Relaxed structures from a DFT study of the reaction O-GaMe2* + H2O → O-GaMe(OH)* + CH4 (co-reactant's ligand exchange; following O-H* + GaMe3 → O-GaMe2* + CH4; the grafted Ga is bonded to one O and one OH of the surface) on hydroxylated bixbyite In2O3(111), with 3.4 bridging OH per nm²

They can include metastable forms and reference structures, such as a clean host or a free molecule. Learned potentials proposed many of the starting structures, and made any amorphous part.

A slab (CGaH15In48O79), relaxed in r2SCAN+rVV10 with the first 49 atoms held:
144
Lattice="14.3236 0 0 -7.1618 12.4046 0 0 0 27.5" pbc="T T F"
H 4.276 0.312 6.001
H 11.913 3.546 6
H 5.291 8.563 6
H 0.086 6.326 6.257
H -1.729 9.163 6.256
H 1.632 9.319 6.257
O 4.125 0.157 6.938
O 12.12 3.493 6.937
O 5.232 8.755 6.94
O -0.043 6.332 7.211
O 1.694 9.202 7.21
O -1.659 9.272 7.21
O 3.449 5.996 7.622
O -3.696 6.416 7.621
O 0.241 12.394 7.621
O 8.838 3.029 7.812
O 5.363 3.233 7.812
O 7.277 6.14 7.812
O 10.528 0.13 7.859
O 2.008 3.218 7.858
O 8.942 9.052 7.859
In -1.904 5.331 8.169
In 3.492 8.091 8.17
In -1.595 11.385 8.169
In 3.666 1.933 8.328
In 7.031 1.986 8.265
In 10.812 2.209 8.328
In 9.084 5.096 8.264
In 5.364 5.319 8.264
In 7 8.26 8.328
In -0.003 8.269 8.389
In 1.7 5.216 8.525
In -3.497 8.32 8.525
In 1.79 11.269 8.525
In 0.347 2.245 8.673
In -5.394 10.978 8.673
In 5.04 11.583 8.672
O 1.87 0.644 8.817
O 12.826 1.298 8.816
O 6.782 10.46 8.818
O -0.257 4.351 9.133
O 3.517 10.007 9.134
O -3.268 10.448 9.133
O 5.279 0.783 9.196
O 11.002 4.181 9.196
O 5.198 7.437 9.195
O -1.653 7.294 9.305
O 1.667 7.327 9.305
O -0.021 10.185 9.306
O 7.324 2.227 10.339
O 5.444 4.941 10.33
O 8.723 5.186 10.34
O 10.539 1.832 10.55
O 3.476 2.354 10.521
O 7.449 8.204 10.522
O 1.942 4.889 10.685
O -3.901 8.276 10.693
O 1.956 11.653 10.711
O 0.3 2.03 10.836
O -5.549 11.14 10.831
O 5.26 11.645 10.841
In 12.549 1.356 11.142
In 2.055 0.871 11.163
In 5.388 1.312 11.186
In 10.501 4.032 11.213
In 5.563 7.076 11.213
In 6.894 10.178 11.165
In 0.003 4.147 11.308
In -3.579 10.336 11.313
In 3.578 10.334 11.318
In 7.156 4.119 11.364
In 0.266 10.483 11.44
In 8.768 1.183 11.537
In 3.809 4.228 11.472
In 1.781 6.93 11.452
In 8.904 6.978 11.465
In -2.061 7.388 11.46
O -0.29 6.261 11.769
O 1.862 9.035 11.776
O -1.59 9.541 11.788
O -1.922 3.398 11.931
O -3.259 12.389 11.95
O 5.189 9.045 11.964
O 6.856 0.057 12.087
O 10.837 5.917 12.131
O 3.757 6.433 12.131
O 5.591 3.043 12.387
O 8.881 3.253 12.391
O 6.995 6.018 12.373
O 1.642 0.982 13.288
O 12.67 0.958 13.251
O 7.258 10.454 13.258
O 0.281 3.973 13.475
O 3.301 4.082 13.472
O 9.03 7.469 13.465
O -3.876 10.185 13.473
O 3.552 10.677 13.484
O 9.052 0.73 13.661
O 1.486 7.001 13.8
O -1.861 7.623 13.787
In 2.1 9.092 13.942
O 0.365 10.264 13.913
In -0.34 6.042 13.956
In -1.788 9.678 13.968
In -1.65 3.073 14.108
In 5.385 9.452 14.141
In -3.74 12.342 14.111
In 7.107 0.085 14.205
In 7.165 12.379 14.201
In 3.489 6.075 14.335
In 10.654 6.337 14.33
In 10.974 0.201 14.384
In 7.273 6.294 14.449
In 1.86 2.93 14.492
In 8.934 2.962 14.475
In 5.173 3.2 14.455
In 8.754 9.29 14.454
O -1.993 5.075 14.78
O 3.784 8.165 14.774
O -1.859 11.613 14.787
O 6.996 2.14 14.888
O 10.885 2.33 14.927
O 8.939 5.046 14.893
O 5.452 5.255 14.891
O 3.651 1.841 15.04
O 6.924 8.291 15.04
O -0.011 1.944 15.344
O 5.59 11.351 15.272
O -5.461 11.408 15.383
O 2.166 4.805 15.688
O -4.078 8.132 15.679
H -0.251 1.689 16.267
H -5.484 11.571 16.333
O 3.44 12.346 16.538
H 2.258 4.813 16.645
H -4.18 8.012 16.627
H 10.534 0.862 16.823
Ga 5.131 11.568 17.067
O 13.394 0.594 17.495
H 4.418 9.224 17.634
C 4.969 9.99 18.183
H 13.517 0.744 18.434
H 5.951 9.585 18.428
H 4.436 10.208 19.109

A slab (CGaH15In48O79), relaxed in r2SCAN+rVV10 with the first 49 atoms held:
144
Lattice="14.3236 0 0 -7.1618 12.4046 0 0 0 27.5" pbc="T T F"
H 4.276 0.312 6.001
H 11.913 3.546 6
H 5.291 8.563 6
H 0.086 6.326 6.257
H -1.729 9.163 6.256
H 1.632 9.319 6.257
O 4.125 0.157 6.938
O 12.12 3.493 6.937
O 5.232 8.755 6.94
O -0.043 6.332 7.211
O 1.694 9.202 7.21
O -1.659 9.272 7.21
O 3.449 5.996 7.622
O -3.696 6.416 7.621
O 0.241 12.394 7.621
O 8.838 3.029 7.812
O 5.363 3.233 7.812
O 7.277 6.14 7.812
O 10.528 0.13 7.859
O 2.008 3.218 7.858
O 8.942 9.052 7.859
In -1.904 5.331 8.169
In 3.492 8.091 8.17
In -1.595 11.385 8.169
In 3.666 1.933 8.328
In 7.031 1.986 8.265
In 10.812 2.209 8.328
In 9.084 5.096 8.264
In 5.364 5.319 8.264
In 7 8.26 8.328
In -0.003 8.269 8.389
In 1.7 5.216 8.525
In -3.497 8.32 8.525
In 1.79 11.269 8.525
In 0.347 2.245 8.673
In -5.394 10.978 8.673
In 5.04 11.583 8.672
O 1.87 0.644 8.817
O 12.826 1.298 8.816
O 6.782 10.46 8.818
O -0.257 4.351 9.133
O 3.517 10.007 9.134
O -3.268 10.448 9.133
O 5.279 0.783 9.196
O 11.002 4.181 9.196
O 5.198 7.437 9.195
O -1.653 7.294 9.305
O 1.667 7.327 9.305
O -0.021 10.185 9.306
O 7.329 2.243 10.33
O 5.457 4.937 10.325
O 8.728 5.181 10.341
O 3.469 2.359 10.523
O 7.46 8.201 10.517
O 10.546 1.829 10.554
O 1.941 4.901 10.69
O -3.909 8.266 10.685
O 1.956 11.648 10.712
O 0.299 2.03 10.841
O -5.555 11.143 10.835
O 5.257 11.646 10.846
In 6.894 10.181 11.142
In 2.051 0.873 11.166
In 5.38 1.325 11.179
In 12.553 1.344 11.153
In 10.499 4.024 11.21
In 5.575 7.061 11.2
In 0.008 4.155 11.307
In -3.584 10.331 11.3
In 3.563 10.322 11.335
In 7.164 4.117 11.37
In 8.761 1.18 11.523
In 3.811 4.24 11.463
In 1.796 6.957 11.477
In 8.91 6.972 11.462
In -2.058 7.382 11.453
In 0.271 10.467 11.46
O -1.618 9.525 11.747
O -0.281 6.263 11.783
O 1.889 9.036 11.837
O -1.92 3.386 11.931
O 5.207 9.037 11.91
O -3.268 12.392 11.95
O 6.846 0.086 12.052
O 10.848 5.906 12.131
O 3.775 6.423 12.121
O 5.591 3.05 12.383
O 8.888 3.249 12.4
O 7.004 6.017 12.378
O 12.694 0.945 13.294
O 1.63 0.977 13.306
O 7.237 10.455 13.27
O 0.278 3.96 13.481
O 3.319 4.093 13.469
O 9.041 7.456 13.466
O -3.889 10.184 13.461
O 3.623 10.669 13.497
O 9.045 0.726 13.647
O 0.291 10.311 13.727
O 1.505 7.012 13.829
O -1.86 7.62 13.792
In -1.796 9.683 13.925
In -0.32 6.052 13.967
In 5.419 9.399 14.049
In -1.664 3.076 14.088
In 2.08 9.135 14.114
In -3.733 12.343 14.105
In 7.085 0.077 14.166
In 7.173 12.363 14.225
In 3.512 6.086 14.33
In 10.668 6.327 14.326
In 10.944 0.193 14.401
In 1.885 2.943 14.469
In 8.942 2.934 14.485
In 5.188 3.198 14.452
In 7.291 6.278 14.454
In 8.771 9.273 14.457
O 3.88 8.137 14.73
O -1.977 5.067 14.785
O -1.874 11.603 14.809
O 6.996 2.124 14.882
O 10.903 2.287 14.946
O 8.96 5.026 14.895
O 5.476 5.243 14.902
O 3.656 1.842 15.034
O 6.95 8.288 15.052
O 0.03 1.942 15.395
O -5.451 11.396 15.391
O 5.632 11.366 15.403
O 2.182 4.79 15.693
O -4.077 8.119 15.69
O 1.745 9.772 16.135
H -0.109 1.962 16.348
H 0.805 9.89 16.299
H 2.423 11.011 16.296
H -5.4 11.517 16.344
O 3.145 11.791 16.369
H 2.292 4.796 16.647
H -4.189 7.988 16.635
Ga 4.655 10.907 16.846
H 5.774 8.981 17.908
C 5.146 9.775 18.312
H 4.25 9.35 18.761
H 5.703 10.332 19.065
